Relaxed structures from a DFT study of an O vacancy near the interface of amorphous HfO2 on amorphous InGa3Zn2O8

They can include metastable forms and reference structures, such as a clean host or a free molecule. Learned potentials proposed many of the starting structures, and made any amorphous part.

A periodic cell (Ga60Hf80In20O319Zn40, charge +1, net moment 1 μB), relaxed in HSE06:
519
Lattice="11 11 0 -11 11 0 0 0 25.96" pbc="T T T"
O -4.715 8.405 0.002
Ga 0.856 4.832 0.17
Ga 0.856 15.853 0.183
O 0.638 1.342 0.394
O 0.639 12.347 0.4
Ga -9.195 9.371 0.569
Ga 1.796 9.357 0.56
O 4.503 5.744 0.713
O -6.687 10.993 0.659
O 4.28 10.987 0.653
O 4.516 16.745 0.734
O 0.496 8.075 0.83
O 0.482 19.107 0.844
O -0.727 5.83 0.926
O -7.558 8.467 0.912
O 3.433 8.459 0.899
O -0.732 16.851 0.935
Zn -6.223 12.894 1.003
Zn 4.768 12.887 0.999
In -1.247 2.437 1.101
In -1.246 13.447 1.111
O -3.272 9.974 1.279
O 7.703 9.973 1.281
O 1.826 5.508 1.646
O -3.813 5.853 1.7
Zn -3.696 11.854 1.69
Zn 7.294 11.856 1.693
O 1.824 16.527 1.654
O -3.823 16.859 1.696
Zn -3.913 7.972 1.774
Zn 7.065 7.975 1.773
In -1.21 9.807 1.829
In 9.777 9.812 1.825
O 1.034 10.368 1.943
O -9.957 10.383 1.952
Ga -6.493 9.782 2.094
Ga 4.492 9.776 2.09
Ga -9.592 12.299 2.146
Ga 1.406 12.294 2.147
O -4.767 13.625 2.134
O 6.226 13.616 2.139
Zn -5.286 15.58 2.092
Zn 5.717 15.576 2.095
O -7.842 13.033 2.184
O 3.154 13.032 2.182
Ga 0.509 6.767 2.251
O -1.977 7.787 2.341
Ga 0.511 17.787 2.261
O -1.994 18.796 2.331
O 0.591 3.033 2.389
In 3.461 6.767 2.445
O 0.598 14.042 2.389
O -2.099 3.725 2.542
Ga -2.107 5.61 2.536
O -1.651 11.86 2.468
O 9.338 11.859 2.465
O -2.095 14.738 2.547
Ga -2.11 16.625 2.527
In 3.467 17.774 2.456
Zn 2.623 3.85 2.698
Zn 2.621 14.85 2.699
O 5.21 8.081 2.849
O -5.772 8.083 2.85
O -5.219 11.056 2.974
O 5.766 11.051 2.978
O 1.716 7.846 3.134
O 1.724 18.861 3.139
O 4.227 4.924 3.364
O 4.229 15.919 3.366
O -0.407 5.791 3.535
O -7.655 10.173 3.471
O 3.331 10.169 3.466
O -0.41 16.808 3.537
Zn -3.436 13.866 3.622
Zn 7.564 13.861 3.624
Ga 1.501 9.648 3.727
Ga -9.49 9.668 3.724
Zn -6.95 12.012 3.71
Zn 4.05 12.009 3.7
Ga 0.164 4.07 3.887
Ga 0.159 15.084 3.881
O -0.698 9.64 3.978
O -0.713 20.648 3.97
O -9.832 11.765 4.081
O 1.166 11.758 4.067
O -2.811 6.055 4.295
O -2.82 17.068 4.281
In -1.95 7.961 4.491
Ga -4.249 10.657 4.46
Ga 6.738 10.659 4.468
In -0.916 11.794 4.499
In 10.083 11.792 4.502
In -1.965 18.974 4.483
O 1.897 4.284 4.561
O 1.893 15.299 4.56
Ga -5.547 7.886 4.702
Ga 5.429 7.887 4.705
O -3.9 8.893 4.675
O 7.08 8.893 4.675
O 3.467 6.912 4.879
O -2.976 11.978 4.931
O 8.019 11.974 4.939
O 3.483 17.914 4.875
O -0.754 2.968 5.036
O -0.751 13.969 5.023
O -4.397 14.576 5.085
O 6.608 14.581 5.084
Ga 3.46 5.068 5.159
Ga 3.463 16.068 5.152
O -7.314 12.962 5.282
O 3.687 12.971 5.266
Ga -3.79 16.207 5.532
Ga -3.781 5.204 5.554
O 1.608 9.308 5.588
O 1.608 20.32 5.577
O 5.888 6.447 5.707
O -5.095 6.455 5.722
O -5.123 11.246 5.969
O 5.873 11.24 5.986
In 1.905 12.25 5.994
In -9.099 12.265 6.022
Ga 2.755 8.031 6.129
Zn 5.081 13.903 6.15
Ga 2.775 19.06 6.103
Zn -5.935 13.918 6.162
O -6.418 8.715 6.327
O 4.567 8.7 6.343
O -1.277 18.921 6.441
O -1.278 7.907 6.455
O -0.203 0.339 6.566
O -0.196 11.332 6.559
Zn 0.001 9.332 6.68
Zn 0.009 20.339 6.68
Ga -0.554 3.404 6.803
O 4.07 4.538 6.837
Ga -3.556 12.12 6.75
Ga 7.446 12.113 6.765
Ga -0.549 14.415 6.786
O 4.081 15.533 6.825
Ga -6.258 10.401 7.104
Ga 4.742 10.383 7.117
O -3.064 16.211 7.25
O 1.052 2.656 7.327
O -3.068 5.205 7.282
O -0.471 5.15 7.3
O 1.056 13.648 7.292
O -0.463 16.165 7.259
Zn 5.654 7.236 7.409
Zn -5.318 7.279 7.41
O -7.972 11.019 7.39
O 3.032 11.032 7.383
O -1.913 2.338 7.582
Ga -1.876 6.617 7.617
O -4.688 13.328 7.573
O -1.912 13.35 7.557
O 6.319 13.335 7.577
Ga -1.885 17.629 7.594
O 2.045 7.421 7.71
O 2.068 18.472 7.696
O -2.698 10.796 7.798
O 8.296 10.774 7.8
O 7.398 7.654 8.237
Ga -1.092 11.687 8.185
Ga 9.905 11.659 8.206
Zn 0.942 16.946 8.177
Zn 0.947 5.872 8.254
O -3.592 7.675 8.258
O -5.234 10.411 8.615
O 5.764 10.404 8.634
In -3.33 14.63 8.639
In -3.306 3.618 8.681
O 0.403 9.806 8.68
Ga 4.266 15.698 8.728
O 0.415 20.82 8.67
Ga 4.213 4.672 8.771
O -6.433 6.689 8.887
O 4.547 6.655 8.89
Ga 7.447 9.422 8.857
Ga -3.559 9.452 8.857
Ga 2.202 10.331 8.872
Ga -8.799 10.369 8.902
Zn 1.888 13.613 8.94
Zn 1.777 2.673 9.036
O -0.817 6.896 9.226
Zn -5.521 12.546 9.195
Zn 5.469 12.558 9.198
O -7.225 13.883 9.174
O 3.82 13.921 9.197
O -0.787 17.922 9.182
Ga 2.853 7.388 9.444
Ga 2.868 18.431 9.426
O 2.392 16.508 9.534
O 2.372 5.455 9.602
O -7.557 9.209 9.624
O 3.457 9.178 9.558
O -4.982 15.64 9.585
O 6.03 15.662 9.584
Ga -0.29 8.646 9.989
O -9.043 11.798 9.988
O 1.97 11.769 9.965
O 9.891 12.003 10.045
O -1.061 12.071 10.031
Ga -0.271 19.7 10.004
O 8.948 9.314 10.133
O -2.056 9.374 10.133
O -3.821 13.093 10.104
O 7.173 13.072 10.1
In -4.671 6.67 10.201
In 6.326 6.651 10.184
O -2.096 15.19 10.332
O -2.144 4.171 10.476
O 6.424 8.833 10.49
O -4.578 8.864 10.508
O 1.351 7.82 10.601
Ga 4.863 9.905 10.637
Ga -1.437 16.888 10.617
O 1.335 18.806 10.615
Ga -1.453 5.876 10.7
Ga -6.14 9.91 10.701
O 1.231 14.187 10.675
O 1.101 3.16 10.777
O -6.148 11.726 10.807
O 4.823 11.727 10.8
Ga 8.295 11.948 11.022
Ga -2.666 12.027 11.031
Zn 0.499 11.278 11.059
Zn -10.523 11.473 11.138
O -2.85 6.889 11.199
In -7.675 13.002 11.216
In 3.298 13.008 11.237
Ga 1.871 15.898 11.246
O -2.843 17.839 11.191
Ga 1.838 4.812 11.402
Zn -3.72 14.553 11.541
Zn 7.215 14.489 11.566
O 3.518 4.013 11.735
O -0.028 5.344 11.716
Ga -3.042 8.837 11.663
Ga 7.949 8.806 11.678
In -0.586 14.017 11.699
O -0.044 16.26 11.662
O 0.035 9.515 11.848
O 3.43 15.02 11.826
O 0.098 20.618 11.847
O 5.099 6.641 11.872
O -5.912 6.673 11.892
In -0.741 3.155 12.032
O 7.71 10.682 12.217
O -3.311 10.799 12.231
O 4.481 9.371 12.345
O -6.462 9.407 12.426
O -2.442 13.294 12.433
Ga 4.751 5.029 12.543
Ga 1.127 8.005 12.49
O 8.326 13.108 12.519
Ga 1.12 19.072 12.491
Ga 4.692 16.065 12.551
O -0.019 12.142 12.71
O -0.038 1.299 12.833
O 2.102 6.318 12.84
O 2.129 17.293 12.797
O -8.203 11.944 12.931
O 2.783 11.987 12.96
O -4.763 15.068 13.012
O 6.194 15.125 12.989
Zn 5.653 8.067 13.147
Zn -5.301 8.071 13.194
O 1.27 3.724 13.369
O 7.559 8.235 13.36
O -3.398 8.337 13.368
Zn -0.694 10.375 13.424
Zn 10.336 10.402 13.447
O 0.767 14.551 13.42
O -0.388 18.393 13.397
O -0.411 7.402 13.455
Zn -7.588 10.223 13.64
Zn 3.439 10.231 13.591
O -1.301 4.193 13.826
Hf 0.347 16.513 13.773
Hf 0.246 5.512 13.893
Hf 1.543 1.94 14.094
O 2.087 8.622 14.055
Hf -3.679 11.697 14.12
Hf 7.402 11.804 14.09
Hf 1.385 12.758 14.141
O 2.108 19.592 14.061
O 4.3 5.233 14.386
O 4.265 16.228 14.415
Zn -2.218 18.202 14.4
Zn -2.08 7.499 14.519
Hf 3.175 6.918 14.7
O -2.098 10.634 14.731
O 8.896 10.667 14.728
O -5.325 12.95 14.726
O 5.687 13.03 14.721
O -1.403 16.301 14.693
Hf 3.183 17.933 14.721
O 4.921 7.929 14.947
O -6.081 7.913 14.984
O -10.49 10.737 15.038
O 0.536 10.884 15.056
Hf -5.327 14.945 15.083
Hf 5.739 15.019 15.055
O -4.889 10.554 15.283
O 6.097 10.609 15.264
O -2.607 13.076 15.302
O 8.462 13.115 15.345
O 1.662 5.689 15.384
O 1.559 16.744 15.364
O 3.282 10.563 15.498
O -7.977 13.402 15.514
O 2.858 13.382 15.485
O -3.673 5.043 15.627
O -7.754 10.523 15.562
O -0.919 5.919 15.651
O -3.731 15.888 15.732
O 0.404 2.135 15.769
Hf -1.865 4.062 15.819
O 0.175 13.293 15.767
Hf -1.892 14.869 15.997
Hf 1.578 9.445 16.145
Hf -1.12 11.797 16.11
Hf 9.936 11.8 16.098
Hf 4.57 11.971 16.092
O -3.035 18.758 16.128
O -3.032 7.879 16.154
Hf -6.449 11.934 16.154
Hf 1.512 20.438 16.175
Hf 6.182 8.817 16.387
Hf -4.831 8.803 16.463
O 2.724 7.706 16.592
O 2.691 18.62 16.637
O -0.073 18.888 16.638
O -0.002 8.107 16.718
O 5.39 14.921 17.04
O -0.043 15.308 17.024
O -0.052 4.062 17.064
Hf 0.662 6.174 17.092
Hf 1.775 13.993 17.13
O -5.692 14.893 17.065
Hf 1.818 2.946 17.161
Hf 0.927 17.249 17.271
O 5.492 7.142 17.534
O 10.219 10.286 17.452
O -0.927 10.379 17.51
O -5.51 7.145 17.578
O -5.061 12.168 17.61
O 5.891 12.172 17.598
O -2.562 4.208 17.736
Hf -1.871 19.417 17.708
Hf -4.144 5.553 17.834
Hf -1.868 8.457 17.765
O 7.524 9.672 17.821
O -1.512 12.901 17.833
O -2.51 15.297 17.8
Hf -4.173 16.591 17.809
O -1.486 1.742 17.879
O -3.522 9.649 17.921
O 4.968 9.642 17.907
O -6.072 9.68 17.915
O -8.871 10.009 17.922
O 2.123 10.141 17.857
O -7.521 12.805 17.892
O 3.441 12.878 17.87
O 2.16 4.793 18.005
O 2.249 15.768 18.072
Hf 3.695 8.033 18.434
Hf -7.284 8.052 18.474
O 0.966 12.824 18.535
O 1.045 1.721 18.558
O -2.762 6.797 18.68
O -2.752 17.814 18.691
Hf -5.74 13.792 18.819
Hf 5.238 13.798 18.812
Hf -0.941 3.582 18.912
O -0.251 5.713 18.917
O 1.661 7.482 18.977
Hf -0.861 14.679 18.971
O -0.176 16.74 18.991
O 1.69 18.435 18.987
Hf -4.583 10.921 19.232
Hf 6.396 10.894 19.174
Hf 10.085 11.337 19.229
Hf -0.933 11.465 19.227
Hf -8.325 11.452 19.332
Hf 2.658 11.492 19.312
O -4.888 15.694 19.436
O -0.868 8.377 19.549
O 6.102 15.686 19.456
O -0.828 19.399 19.513
O 3.841 6.403 19.652
O 3.854 17.422 19.72
O 6.888 13.04 19.78
O -4.082 13.056 19.794
Hf 1.773 5.586 19.918
O -6.37 11.899 19.982
O 4.601 11.91 19.953
Hf 1.821 16.568 20.04
O -7.726 9.376 20.1
O 3.242 9.409 20.059
O 8.355 10.744 20.064
O -2.612 10.795 20.103
O 0.747 10.779 20.138
O -10.211 10.749 20.194
O 0.734 3.849 20.313
O -2.121 4.467 20.291
O -2.087 15.517 20.311
O -1.107 1.998 20.43
O -1.118 13.092 20.448
O -6.814 14.417 20.443
O 0.779 14.86 20.379
Hf -1.535 6.458 20.459
Hf 0.952 8.75 20.505
O 4.167 14.431 20.454
Hf -1.529 17.508 20.476
Hf 0.973 19.747 20.535
O -4.842 9.731 20.923
O 6.121 9.741 20.897
O -8.622 12.562 21.124
O 2.349 12.573 21.125
Hf 4.729 5.306 21.194
Hf 4.762 16.3 21.231
O 0.414 6.761 21.259
O -2.927 7.667 21.322
Hf 7.558 14.239 21.261
Hf -3.425 14.269 21.267
O 0.442 17.775 21.3
O -2.953 18.685 21.309
Hf 0.568 2.229 21.517
Hf 0.55 13.227 21.575
O 2.656 5.572 21.736
Hf -2.869 9.611 21.797
Hf 8.072 9.623 21.786
O 2.686 16.593 21.829
Hf -6.604 9.038 21.89
Hf 4.354 9.041 21.859
O -0.698 9.448 21.927
O -0.736 20.437 21.912
O -4.35 4.9 21.998
O -5.697 7.171 22.023
O 5.271 7.178 21.992
Hf -6.791 12.997 22.02
Hf 4.191 13 22.021
O -4.366 15.918 21.979
O 2.279 8.418 22.117
O 2.29 19.445 22.157
O -1.858 5.719 22.498
O -6.741 10.955 22.531
O 4.223 10.956 22.518
O 6.203 13.132 22.493
O -4.774 13.155 22.496
O -1.866 16.754 22.504
O -2.32 2.784 22.887
O -2.3 13.817 22.893
O -6.759 14.966 22.903
O 4.254 14.959 22.923
Hf -3.756 6.684 22.965
Hf -3.782 17.691 22.955
O 0.48 3.422 23.107
Hf 1.629 6.746 23.07
O 0.483 14.448 23.135
Hf 1.642 17.791 23.131
O 0.432 0.903 23.23
O 0.434 11.92 23.252
O -3.832 8.727 23.45
O 7.131 8.729 23.445
O -2.301 10.729 23.473
O 8.658 10.736 23.459
Hf -0.312 10.12 23.749
Hf -0.363 21.136 23.723
Hf -1.321 4.315 23.817
Hf -1.327 15.354 23.837
O 0.355 8.183 23.968
O -6.724 8.917 24.021
O 4.245 8.917 24.001
O -7.825 12.701 24.006
O 3.16 12.7 24.012
O 0.341 19.217 23.989
O 3.096 6.349 24.395
Hf -3.9 13.224 24.407
Hf 7.09 13.215 24.401
O 3.098 17.369 24.447
O 0.298 5.764 24.485
O -5.214 5.969 24.47
O 5.78 5.975 24.453
O 0.295 16.795 24.506
Hf 3.92 10.849 24.56
Hf -7.058 10.856 24.57
Hf 1.276 2.151 24.67
O -4.895 11.32 24.686
O 6.072 11.315 24.685
Hf 1.274 13.179 24.691
O -2.574 17.701 24.748
Hf 4.135 4.484 24.789
O -2.567 6.692 24.75
Hf 4.146 15.494 24.808
O -2.978 3.968 24.975
O -9.048 10.315 24.98
O 1.91 10.294 24.959
O -2.981 14.986 24.982
Hf -3.486 9.942 25.123
Hf 7.483 9.941 25.127
Hf -0.805 7.338 25.386
Hf -6.361 7.461 25.382
Hf 4.614 7.456 25.356
O -5.578 14.01 25.398
O 5.418 14.009 25.407
Hf -0.824 18.364 25.403
O -0.335 3.477 25.508
O 2.321 3.809 25.453
O -1.379 9.408 25.483
O -0.336 14.5 25.524
O 2.325 14.825 25.469
O -1.41 20.425 25.479
Zn -3.766 5.502 25.798
Zn -3.787 16.519 25.793
O 8.212 12.335 25.87
O -2.771 12.353 25.879
O 6.256 8.405 25.957
